Relaxed structures: Fm-3m Pt(111) on Pm-3m TmIn3(111)

16 cells of Pt(111) on 3 of TmIn3(111), with [1-10] along [1-21]; the film is strained by +0.2% and +0.2% in the plane and −0.1% along its normal. The learned potential PET-MAD placed the film on the substrate, for up to three pairs of terminations. DFT then relaxed up to 6 Å on each side of the interface, with the rest of the substrate held and the rest of the film rigid, and the same atoms of each slab alone.

The interface (In45Pt96Tm15), relaxed in r2SCAN+rVV10:
156
Lattice="0 11.1557 0 -9.6611 -5.5778 0 0 0 38.4" pbc="T T F"
In -8.038 -4.637 6.948
In -8.066 0.94 6.949
In -4.817 0.941 6.948
In -1.625 0.94 6.949
In -4.845 6.518 6.949
In -1.597 6.519 6.948
In -6.439 -1.885 6.95
In -9.659 3.693 6.95
In -3.218 3.693 6.95
Tm -3.222 -1.858 7.163
Tm -6.442 3.72 7.163
Tm -0.001 3.72 7.163
In -8.032 -2.8 9.711
In -4.854 -2.801 9.71
In -3.222 0.028 9.706
In -8.074 2.777 9.71
In -4.811 2.777 9.711
In -1.634 2.777 9.71
In -6.443 5.606 9.706
In -0.002 5.606 9.706
In -1.591 8.355 9.711
Tm -6.44 -0.002 9.792
Tm -3.22 5.576 9.792
Tm 0 11.154 9.792
Tm -6.441 -3.719 12.394
In -8.051 -0.93 12.394
In -4.83 -0.93 12.394
In -1.61 -0.93 12.394
In -6.441 1.859 12.394
Tm -3.22 1.859 12.394
In 0 1.859 12.394
In -8.051 4.648 12.394
In -4.83 4.648 12.394
In -1.61 4.648 12.394
In -3.22 7.437 12.394
Tm 0 7.437 12.394
In -8.076 -4.647 15.001
Tm -9.627 -1.841 15.027
Tm -3.267 -1.835 15.022
In -1.617 0.924 15.009
Tm -6.442 3.679 15.026
In -3.236 3.74 15.005
In -4.829 6.514 15.012
In -1.628 6.495 15.003
In -0.003 9.318 14.997
In -6.451 -1.837 15.065
In -8.054 0.93 15.064
In -4.855 0.93 15.065
In -1.607 2.818 17.487
In -6.466 5.556 17.489
In -1.632 8.382 17.461
In -8.109 -2.798 17.736
In -3.212 -0.04 17.735
Tm -0.026 0.007 17.696
In -8.051 2.845 17.73
In -4.851 2.84 17.734
In -0.049 5.541 17.734
Tm -3.239 5.596 17.703
In -4.795 8.377 17.738
Tm -6.47 0.019 17.765
Pt -6.457 -2.773 19.948
Pt -8.852 1.387 19.945
Pt -4.049 1.383 19.947
Pt -8.873 -4.193 19.981
Pt -8.848 -1.389 20.03
Pt -4.046 -1.386 20.043
Pt -1.616 -0.006 19.973
Pt -6.454 2.766 20.021
Pt -8.868 4.187 19.978
Pt -4.038 4.191 19.982
Pt -1.624 5.564 19.98
Pt -4.037 6.972 19.975
Pt -1.628 2.774 20.082
Pt -6.456 5.583 20.084
Pt -1.612 8.357 20.054
Pt -6.447 -0.002 20.325
Pt -8.052 -2.793 22.343
Pt -3.244 -0.002 22.344
Pt -0.813 1.375 22.337
Pt -8.065 2.764 22.339
Pt -3.238 2.781 22.34
Pt -5.653 4.179 22.347
Pt -0.821 4.171 22.349
Pt -8.077 5.565 22.339
Pt -3.234 5.572 22.314
Pt -5.646 6.968 22.34
Pt -0.815 6.961 22.33
Pt -3.228 8.357 22.343
Pt -0.818 9.757 22.333
Pt -5.636 -1.441 22.426
Pt -8.106 -0.004 22.421
Pt -5.62 1.421 22.423
Pt -7.253 -4.183 24.61
Pt -7.257 -1.396 24.648
Pt -2.419 -1.39 24.612
Pt -4.829 0.004 24.647
Pt -0.005 0.005 24.611
Pt -7.254 1.407 24.644
Pt -2.417 1.399 24.608
Pt -4.826 2.813 24.63
Pt -0.006 2.791 24.614
Pt -7.256 4.19 24.614
Pt -2.422 4.19 24.607
Pt -4.833 5.583 24.607
Pt -0.025 5.583 24.628
Pt -2.423 6.972 24.602
Pt -4.828 8.354 24.629
Pt -0.009 8.371 24.605
Pt -8.847 -4.154 26.859
Pt -6.431 -2.759 26.859
Pt -8.847 -1.365 26.859
Pt -4.016 -1.365 26.859
Pt -6.431 0.03 26.859
Pt -1.601 0.03 26.859
Pt -8.847 1.424 26.859
Pt -4.016 1.424 26.859
Pt -6.431 2.819 26.859
Pt -1.601 2.818 26.859
Pt -8.847 4.213 26.859
Pt -4.016 4.213 26.859
Pt -6.431 5.607 26.859
Pt -1.601 5.607 26.859
Pt -4.016 7.002 26.859
Pt -1.601 8.396 26.859
Pt -8.04 -2.758 29.104
Pt -5.625 -1.363 29.104
Pt -8.04 0.031 29.104
Pt -3.209 0.031 29.104
Pt -5.625 1.426 29.104
Pt -0.794 1.425 29.104
Pt -8.04 2.82 29.104
Pt -3.209 2.82 29.104
Pt -5.625 4.214 29.104
Pt -0.794 4.214 29.104
Pt -8.04 5.609 29.104
Pt -3.209 5.609 29.104
Pt -5.625 7.003 29.104
Pt -0.794 7.003 29.104
Pt -3.209 8.398 29.104
Pt -0.794 9.792 29.104
Pt -9.648 -5.543 31.388
Pt -7.233 -4.149 31.388
Pt -9.648 -2.754 31.388
Pt -4.818 -2.754 31.388
Pt -7.233 -1.36 31.388
Pt -2.402 -1.36 31.388
Pt -9.648 0.035 31.388
Pt -4.818 0.035 31.388
Pt -7.233 1.429 31.388
Pt -2.402 1.429 31.388
Pt -9.648 2.824 31.388
Pt -4.818 2.824 31.388
Pt -7.233 4.218 31.388
Pt -2.402 4.218 31.388
Pt -4.818 5.613 31.388
Pt -2.402 7.007 31.388

The strained slab of Fm-3m Pt(111) alone (Pt96), relaxed in r2SCAN+rVV10:
96
Lattice="0 11.1557 0 -9.6611 -5.5778 0 0 0 25.6" pbc="T T F"
Pt -8.901 -4.248 7.157
Pt -6.486 -2.853 7.157
Pt -8.901 -1.459 7.157
Pt -4.071 -1.459 7.157
Pt -6.486 -0.064 7.157
Pt -1.656 -0.064 7.157
Pt -8.901 1.33 7.157
Pt -4.071 1.33 7.157
Pt -6.486 2.724 7.157
Pt -1.656 2.724 7.157
Pt -8.901 4.119 7.157
Pt -4.071 4.119 7.157
Pt -6.486 5.513 7.157
Pt -1.656 5.513 7.157
Pt -4.071 6.908 7.157
Pt -1.656 8.302 7.157
Pt -8.087 -2.839 9.444
Pt -5.671 -1.445 9.444
Pt -8.087 -0.051 9.444
Pt -3.256 -0.051 9.444
Pt -5.671 1.344 9.444
Pt -0.841 1.344 9.444
Pt -8.087 2.738 9.444
Pt -3.256 2.738 9.444
Pt -5.671 4.133 9.444
Pt -0.841 4.133 9.444
Pt -8.087 5.527 9.444
Pt -3.256 5.527 9.444
Pt -5.671 6.922 9.444
Pt -0.841 6.922 9.444
Pt -3.256 8.316 9.444
Pt -0.841 9.711 9.444
Pt -7.257 -1.403 11.687
Pt -4.841 -0.009 11.687
Pt -7.257 1.385 11.687
Pt -2.426 1.385 11.687
Pt -4.841 2.78 11.687
Pt -0.011 2.78 11.687
Pt -7.257 4.174 11.687
Pt -2.426 4.174 11.687
Pt -4.841 5.569 11.687
Pt -0.011 5.569 11.687
Pt -7.257 6.963 11.687
Pt -2.426 6.963 11.687
Pt -4.841 8.358 11.687
Pt -0.011 8.358 11.687
Pt -2.426 9.752 11.687
Pt -0.011 11.147 11.687
Pt -8.862 -4.185 13.92
Pt -6.447 -2.79 13.92
Pt -8.862 -1.396 13.92
Pt -4.031 -1.396 13.92
Pt -6.447 -0.001 13.92
Pt -1.616 -0.001 13.92
Pt -8.862 1.393 13.92
Pt -4.031 1.393 13.92
Pt -6.447 2.788 13.92
Pt -1.616 2.788 13.92
Pt -8.862 4.182 13.92
Pt -4.031 4.182 13.92
Pt -6.447 5.577 13.92
Pt -1.616 5.577 13.92
Pt -4.031 6.971 13.92
Pt -1.616 8.365 13.92
Pt -8.055 -2.789 16.165
Pt -5.64 -1.394 16.165
Pt -8.055 0 16.165
Pt -3.225 0 16.165
Pt -5.64 1.395 16.165
Pt -0.809 1.395 16.165
Pt -8.055 2.789 16.165
Pt -3.225 2.789 16.165
Pt -5.64 4.184 16.165
Pt -0.809 4.184 16.165
Pt -8.055 5.578 16.165
Pt -3.225 5.578 16.165
Pt -5.64 6.973 16.165
Pt -0.809 6.973 16.165
Pt -3.225 8.367 16.165
Pt -0.809 9.761 16.165
Pt -7.248 -4.179 18.449
Pt -4.833 -2.785 18.449
Pt -7.248 -1.39 18.449
Pt -2.418 -1.391 18.449
Pt -4.833 0.004 18.449
Pt -0.002 0.004 18.449
Pt -7.248 1.398 18.449
Pt -2.418 1.398 18.449
Pt -4.833 2.793 18.449
Pt -0.002 2.793 18.449
Pt -7.248 4.187 18.449
Pt -2.418 4.187 18.449
Pt -4.833 5.582 18.449
Pt -0.002 5.582 18.449
Pt -2.418 6.976 18.449
Pt -0.002 8.371 18.449
